Relaxed structures: PdSn4 with Co on 1 of 4 Pd sites and Pb on 2 of 16 Sn sites

The cell and atoms relaxed within their starting symmetry. The learned potential PET-MAD chose the sites of any additives.

The crystal (CoPb2Pd3Sn14), relaxed in r2SCAN:
{"group": "C2", "cell": {"a": 12.856, "b": 12.814, "c": 6.651, "beta": 118.3}, "sites": [["Co", "2a", 0, 0.2507, 0], ["Pb", "4c", 0.1542, 0.9127, 0.2729], ["Pd", "2a", 0, 0.7433, 0], ["Pd", "4c", 0.2492, 0.5008, 0.0047], ["Sn", "4c", 0.0269, 0.585, 0.7462], ["Sn", "4c", 0.0275, 0.0969, 0.7536], ["Sn", "4c", 0.0971, 0.3331, 0.7507], ["Sn", "4c", 0.1008, 0.8352, 0.7477], ["Sn", "4c", 0.136, 0.4095, 0.2313], ["Sn", "4c", 0.2172, 0.1694, 0.2434], ["Sn", "4c", 0.2256, 0.6603, 0.2596]]}
